Relaxed surfaces of BaCa2H6 (P-62m)

Miller indices refer to the conventional cell with roughly a = 6.2 Å, c = 3.8 Å. A slab's termination, or an adsorbate's site, needn't be the most stable one. Unless it was free, the lattice is the bulk crystal's, which may come from another functional.

A (11-22) slab (7 Ba, 14 Ca and 42 H atoms), relaxed in r2SCAN with the first 25 atoms held:
63
Lattice="7.2628 0 0 0 10.6449 0 0 0 28.251" pbc="T T F"
H 2.675 0 11.895
H 2.248 3.84 12.164
H 2.248 6.805 12.164
Ba 5.155 0 12.62
Ca 1.524 1.774 12.62
Ca 1.524 8.871 12.62
H 4.85 5.322 12.812
H 4.008 2.349 13.343
H 4.008 8.296 13.343
H 0.075 5.322 13.533
H 6.911 1.483 13.801
H 6.911 9.162 13.801
Ca 6.186 3.548 14.258
Ba 2.555 5.322 14.258
Ca 6.186 7.097 14.258
H 2.25 0 14.45
H 1.407 2.973 14.98
H 1.407 7.672 14.98
H 4.737 0 15.17
H 4.31 3.84 15.439
H 4.31 6.805 15.439
Ba 7.217 0 15.895
Ca 3.586 1.774 15.895
Ca 3.586 8.871 15.895
H 6.913 5.322 16.087
H 0.642 0 8.457
H 5.474 -0.001 8.616
Ba 3.007 -0.001 9.321
H 5.958 3.748 9.508
H 5.958 6.897 9.508
Ca 6.74 1.663 9.561
Ca 6.74 8.98 9.56
H 1.699 2.242 10.216
H 3.226 5.322 10.169
H 1.699 8.402 10.216
H 4.676 1.527 10.511
H 4.676 9.117 10.511
Ba 0.581 5.323 10.789
Ca 4.241 3.57 11.127
Ca 4.24 7.074 11.127
H 0.134 -0.001 11.185
H 6.619 2.967 11.88
H 6.62 7.677 11.88
H 6.103 2.345 16.568
H 6.103 8.299 16.568
H 1.753 1.388 17.066
H 1.753 9.257 17.066
H 2.051 5.322 17.308
Ca 0.871 3.403 17.534
Ca 0.871 7.242 17.534
H 4.301 0 17.552
Ba 4.646 5.323 17.645
H 3.598 2.753 18.131
H 3.598 7.892 18.131
H 6.818 0 18.415
H 6.314 3.844 18.764
H 6.314 6.801 18.764
Ca 5.623 1.734 18.929
Ca 5.623 8.911 18.929
Ba 2.098 0 19.18
H 0.603 2.076 19.362
H 0.603 8.569 19.362
H 4.675 0 20.195

A (10-11) slab (8 Ba, 16 Ca and 48 H atoms), relaxed in r2SCAN with the first 30 atoms held:
72
Lattice="7.2628 0 0 2.0621 11.1372 0 0 0 28.3201" pbc="T T F"
H 0.613 1.231 11.902
H 5.276 6.8 11.902
Ca 6.725 3.14 12.073
Ca 4.124 8.709 12.073
Ba 3.093 1.444 12.595
H 1.945 3.902 12.595
Ba 7.756 7.013 12.595
H 6.608 9.471 12.595
Ca 4.124 5.317 13.117
Ca 8.787 10.886 13.117
H 4.849 3.209 13.288
H 2.248 8.778 13.288
H 6.608 4.98 13.977
H 4.008 10.549 13.977
H 4.849 0.374 14.16
H 2.248 5.943 14.16
H 7.451 1.982 14.344
H 4.85 7.551 14.344
H 2.675 2.194 15.032
H 7.338 7.763 15.032
Ca 1.524 4.103 15.203
Ca 6.186 9.672 15.203
Ba 5.155 2.407 15.725
H 4.008 4.865 15.725
Ba 2.555 7.976 15.725
H 8.67 10.434 15.725
Ca 1.524 0.712 16.247
Ca 6.186 6.28 16.247
H 6.911 4.172 16.418
H 4.31 9.741 16.418
H 8.615 9.578 8.344
H 3.775 4.356 8.533
H 3.472 0.451 8.585
H 5.89 0.714 8.686
H 8.339 5.888 8.714
Ca 4.649 2.321 9.219
Ba 0.996 0.395 9.323
Ca 2.043 7.809 9.271
Ba 5.726 5.944 9.436
H 4.243 8.276 9.533
H 6.959 3.137 9.655
Ca 6.874 10.21 9.816
H 2.599 2.315 10.131
Ca 2.016 4.393 10.118
H 7.224 7.974 10.096
H 4.592 4.066 11.019
H 2.017 9.588 10.965
H 4.821 10.524 10.971
H 7.355 5.041 11.103
H 2.774 6.476 11.148
H 5.364 1.068 11.236
H 4.009 0.408 17.059
H 1.465 5.888 17.17
H 6.904 1.387 17.274
H 2.23 2.988 17.289
H 4.362 6.983 17.288
H 6.846 8.462 17.361
H 4.827 3.354 18.185
Ca 3.544 5.095 18.21
H 2.145 8.963 18.246
Ca 7.974 10.695 18.464
H 1.502 0.594 18.708
H 6.304 5.903 18.714
Ba 7.32 3.251 18.883
Ca 8.17 7.278 19.044
Ba 4.678 8.95 18.999
Ca 3.519 1.763 19.094
H 2.971 6.739 19.65
H 6.038 10.906 19.589
H 5.727 1.466 19.681
H 2.532 3.713 19.802
H 7.243 8.926 19.978

A (10-12) slab (6 Ba, 12 Ca and 36 H atoms), relaxed in r2SCAN with the first 24 atoms held:
54
Lattice="6.1458 0 0 0 11.3265 0 0 0 27.5138" pbc="T T F"
H 4.429 10.516 11.537
Ca 3.073 4.312 11.734
H 5.29 4.038 11.833
H 1.712 2.645 12.34
H 0.36 8.308 12.34
Ba 3.073 8.308 12.34
H 5.29 1.251 12.846
Ca 3.073 0.977 12.946
H 4.429 6.1 13.142
H 1.356 5.514 13.356
Ca 0 10.636 13.552
H 2.217 10.363 13.652
Ba 0 3.306 14.158
H 3.433 3.306 14.158
H 4.785 8.969 14.158
H 2.217 7.575 14.665
Ca 0 7.302 14.764
H 1.356 1.098 14.961
H 4.429 0.511 15.174
Ca 3.073 5.634 15.371
H 5.29 5.36 15.47
H 1.712 3.967 15.977
H 0.36 9.63 15.977
Ba 3.073 9.63 15.977
H 4.281 9.216 8.508
Ba 3.104 6.851 8.75
H 0.473 7.151 9.038
H 5.541 11.322 9.097
Ca 3.324 10.932 9.623
H 4.402 4.91 9.844
H 2.14 9.101 9.799
Ca 6.088 9.211 9.978
H 1.387 4.308 10.103
Ba 0.045 2.13 10.451
H 4.678 7.593 10.54
H 3.424 1.733 10.595
H 2.272 6.34 11.01
Ca 0.014 5.951 11.085
H 1.444 11.176 11.313
Ca 2.933 2.27 16.516
H 4.469 7.416 16.692
H 5.101 2.51 16.787
H 1.31 6.766 16.801
Ca 0.114 0.57 17.073
H 2.291 0.309 17.246
H 3.414 4.814 17.58
Ba 0.018 4.649 17.938
H 1.197 2.371 18.003
H 5.16 10.279 18.169
Ca 0.081 8.315 18.28
H 2.196 8.845 18.34
Ca 3.04 6.852 18.586
H 4.993 6.829 19.342
H 1.141 6.506 19.416

A (0001) slab (6 Ba, 12 Ca and 36 H atoms), relaxed in r2SCAN:
54
Lattice="6.1458 0 0 0 10.6449 0 0 0 27.4099" pbc="T T F"
H 1.959 6.837 7.608
H 4.303 6.476 7.725
H 5.391 9.083 7.782
Ca 3.299 8.423 8.293
Ca 0.047 7.067 8.473
Ba 0.012 0.174 9.744
Ba 3.078 5.087 9.704
H 1.425 8.43 9.773
H 3.458 10.25 9.785
H 0.422 5.493 10.077
H 4.449 7.531 10.059
H 1.364 2.365 10.197
H 4.427 2.922 10.2
H 2.264 6.76 11.643
Ca 3.055 1.803 11.744
Ca 6.131 3.518 11.721
H 4.723 5.295 11.713
H 5.39 9.198 11.666
H 1.697 10.613 11.676
H 5.279 1.362 11.764
H 2.214 3.901 11.801
Ca 3.119 8.857 11.779
Ca 0.01 7.042 11.929
H 4.446 2.912 13.722
H 0.329 5.319 13.715
Ba 3.095 5.309 13.705
H 4.471 7.67 13.655
H 1.373 8.234 13.688
Ba 0.022 10.632 13.705
H 3.401 10.642 13.694
H 1.398 2.348 13.755
Ca 3.083 1.719 15.481
Ca 0.046 3.535 15.631
H 2.206 6.685 15.646
H 5.287 9.223 15.609
H 2.317 3.875 15.744
H 4.77 5.291 15.734
Ca 6.128 7.125 15.666
Ca 3.058 8.84 15.689
H 1.65 10.617 15.697
H 5.337 1.437 15.767
H 4.437 7.688 17.213
H 1.354 8.245 17.209
H 3.495 0.17 17.333
H 1.376 2.208 17.351
H 4.498 3.108 17.637
H 0.385 4.927 17.625
Ba 3.085 5.496 17.666
Ba 0.005 10.409 17.706
Ca 3.12 1.744 18.937
Ca 0.226 3.1 19.117
H 2.318 3.761 19.628
H 1.23 1.153 19.685
H 5.032 1.514 19.802
